Relaxed structures: Al0.1875Ga0.8125N/In0.0625Al0.0625Ga0.875N on Al0.1875Ga0.8125N(0001)

Each layer is strained to the substrate's lattice, and an alloy is one quasirandom cell.

Bulk In0.0625Al0.0625Ga0.875N, strained in its (0001) plane (In0.0625Al0.0625Ga0.875N), relaxed in r2SCAN+rVV10:
{"group": "Cm", "cell": {"a": 10.971, "b": 6.334, "c": 10.467, "beta": 90.0}, "sites": [["Al", "2a", 0.1652, 0.5, 0.6211], ["Ga", "2a", 0.1653, 0.5, 0.1281], ["Ga", "2a", 0.1664, 0, 0.1246], ["Ga", "2a", 0.1667, 0, 0.6262], ["Ga", "2a", 0.3323, 0.5, 0.3761], ["Ga", "2a", 0.3323, 0, 0.3744], ["Ga", "2a", 0.3344, 0, 0.8762], ["Ga", "4b", 0.0832, 0.2519, 0.8747], ["Ga", "4b", 0.0838, 0.2496, 0.3755], ["Ga", "4b", 0.4175, 0.2483, 0.1283], ["Ga", "4b", 0.4176, 0.2475, 0.6209], ["In", "2a", 0.3333, 0.5, 0.8709], ["N", "2a", 0.1571, 0.5, 0.9439], ["N", "2a", 0.1653, 0.5, 0.4405], ["N", "2a", 0.1664, 0, 0.9364], ["N", "2a", 0.1665, 0, 0.4395], ["N", "2a", 0.3297, 0.5, 0.6691], ["N", "2a", 0.3322, 0, 0.1888], ["N", "2a", 0.3331, 0.5, 0.1882], ["N", "2a", 0.3339, 0, 0.6884], ["N", "4b", 0.084, 0.2486, 0.1899], ["N", "4b", 0.0851, 0.2564, 0.6859], ["N", "4b", 0.4168, 0.2487, 0.4352], ["N", "4b", 0.4219, 0.236, 0.9434]]}

A superlattice of the two layers (8 Al, 38 Ga, 2 In and 48 N atoms), relaxed in r2SCAN:
96
Lattice="6.334 0 0 -3.167 5.4854 0 0 0 31.1396" pbc="T T T"
N 0 3.636 0.628
N 3.167 3.615 0.646
N 1.596 0.951 0.704
N 4.738 0.951 0.704
Al 0 1.838 1.251
Al 3.167 1.834 1.295
Ga -1.585 4.567 1.289
Ga 1.585 4.567 1.289
N 0 1.835 3.144
N 3.167 1.876 3.185
N -1.619 4.551 3.236
N 1.619 4.551 3.236
Ga 1.581 0.924 3.823
Ga 4.753 0.924 3.824
Ga 0 3.651 3.84
Al 3.167 3.653 3.841
N 3.167 3.656 5.733
N 1.582 0.918 5.773
N 4.752 0.918 5.773
N 0 3.655 5.786
Ga 0 1.827 6.424
Ga 3.167 1.833 6.41
Ga -1.589 4.571 6.412
Ga 1.589 4.571 6.412
N 0 1.825 8.371
N 3.167 1.825 8.358
N -1.584 4.574 8.366
N 1.584 4.574 8.366
Ga 1.585 0.916 9.019
Ga 4.749 0.917 9.019
Ga 0 3.655 9.009
Ga 3.167 3.653 9.001
N 3.167 3.612 10.942
N 1.585 0.952 10.982
N 4.749 0.952 10.982
N 0 3.615 10.96
Al 0 1.824 11.574
Al 3.167 1.831 11.572
Ga -1.591 4.565 11.573
Ga 1.591 4.565 11.573
N 0 1.826 13.467
N 3.167 1.877 13.465
N -1.627 4.545 13.518
N 1.627 4.545 13.518
Ga 1.598 0.91 14.113
Ga 4.736 0.91 14.113
Al 3.167 3.648 14.143
Ga 0 3.665 14.118
N 1.674 0.86 16.046
N 4.66 0.86 16.046
N 0 3.757 16.045
N 3.167 3.654 16.061
Ga 3.167 1.824 16.741
Ga -1.579 4.568 16.745
Ga 1.579 4.568 16.745
In 0 1.826 16.803
N 3.167 1.826 18.709
N -1.546 4.55 18.729
N 1.546 4.55 18.729
N 0 1.868 18.914
Ga 1.6 0.903 19.41
Ga 4.734 0.903 19.41
Al 0 3.674 19.407
Ga 3.167 3.658 19.36
N 0 3.673 21.3
N 3.167 3.659 21.317
N 1.592 0.912 21.358
N 4.742 0.912 21.358
Ga 0 1.841 21.974
Ga 3.167 1.84 21.993
Ga -1.585 4.566 21.982
Ga 1.585 4.566 21.982
N 0 1.832 23.945
N 3.167 1.841 23.939
N -1.591 4.563 23.929
N 1.591 4.563 23.929
Ga 1.594 0.905 24.571
Ga 4.74 0.905 24.571
Ga 0 3.671 24.576
Ga 3.167 3.66 24.608
N 1.672 0.856 26.508
N 4.662 0.856 26.508
N 0 3.76 26.509
N 3.167 3.66 26.582
Ga 3.167 1.817 27.207
Ga -1.572 4.573 27.229
Ga 1.572 4.573 27.229
In 0 1.826 27.268
N 3.167 1.822 29.173
N -1.543 4.553 29.21
N 1.543 4.553 29.21
N 0 1.866 29.383
Ga 3.167 3.654 29.83
Ga 1.603 0.906 29.89
Ga 4.731 0.906 29.89
Al 0 3.672 29.88

A superlattice of the two layers (6 Al, 41 Ga, 1 In and 48 N atoms), relaxed in r2SCAN:
96
Lattice="6.334 0 0 -3.167 5.4854 0 0 0 31.1396" pbc="T T T"
N 0 1.835 0.613
N -1.619 4.55 0.648
N 1.619 4.55 0.648
N 3.167 1.875 0.653
Ga 1.582 0.917 1.263
Ga 4.752 0.917 1.263
Ga 0 3.66 1.272
Al 3.167 3.661 1.271
N 1.582 0.916 3.214
N 4.752 0.916 3.214
N 0 3.659 3.222
N 3.167 3.661 3.167
Ga 3.167 1.836 3.847
Ga 0 1.829 3.862
Ga -1.59 4.572 3.855
Ga 1.59 4.572 3.855
N 0 1.827 5.812
N 3.167 1.83 5.799
N -1.585 4.575 5.811
N 1.586 4.575 5.811
Ga 1.586 0.919 6.463
Ga 4.748 0.919 6.463
Ga 0 3.658 6.452
Ga 3.167 3.655 6.453
N 1.587 0.954 8.427
N 4.747 0.954 8.427
N 0 3.619 8.406
N 3.167 3.615 8.4
Al 0 1.827 9.013
Al 3.167 1.83 9.028
Ga -1.587 4.57 9.028
Ga 1.587 4.57 9.028
N 0 1.828 10.901
N 3.167 1.87 10.925
N -1.619 4.551 10.978
N 1.619 4.551 10.978
Ga 1.583 0.92 11.576
Ga 4.751 0.92 11.576
Ga 0 3.651 11.581
Al 3.167 3.651 11.583
N 1.58 0.915 13.529
N 4.754 0.915 13.529
N 0 3.653 13.526
N 3.167 3.656 13.478
Ga 0 1.831 14.178
Ga 3.167 1.834 14.162
Ga -1.587 4.566 14.165
Ga 1.587 4.566 14.165
N 3.167 1.829 16.107
N 0 1.868 16.134
N -1.55 4.55 16.124
N 1.55 4.55 16.124
Al 0 3.656 16.747
Ga 1.581 0.913 16.753
Ga 4.753 0.913 16.753
Ga 3.167 3.658 16.752
N 0 3.654 18.648
N 1.583 0.913 18.706
N 4.751 0.913 18.706
N 3.167 3.656 18.697
Ga 0 1.834 19.347
Ga 3.167 1.831 19.345
Ga -1.58 4.564 19.334
Ga 1.58 4.564 19.334
N 0 1.828 21.314
N 3.167 1.834 21.295
N -1.589 4.563 21.285
N 1.589 4.563 21.285
Ga 1.596 0.902 21.934
Ga 4.738 0.902 21.934
Ga 0 3.67 21.936
Ga 3.167 3.656 21.96
N 1.672 0.856 23.873
N 4.661 0.856 23.873
N 3.167 3.658 23.938
N 0 3.759 23.868
In 0 1.827 24.631
Ga 3.167 1.817 24.576
Ga -1.572 4.571 24.587
Ga 1.572 4.571 24.587
N 3.167 1.824 26.546
N -1.544 4.55 26.569
N 1.544 4.55 26.569
N 0 1.868 26.75
Ga 1.601 0.902 27.249
Ga 4.733 0.902 27.249
Al 0 3.675 27.248
Ga 3.167 3.658 27.198
N 0 3.678 29.142
N 1.595 0.911 29.197
N 4.739 0.911 29.197
N 3.167 3.661 29.158
Ga 0 1.842 29.797
Ga 3.167 1.84 29.839
Ga -1.584 4.567 29.831
Ga 1.584 4.567 29.831
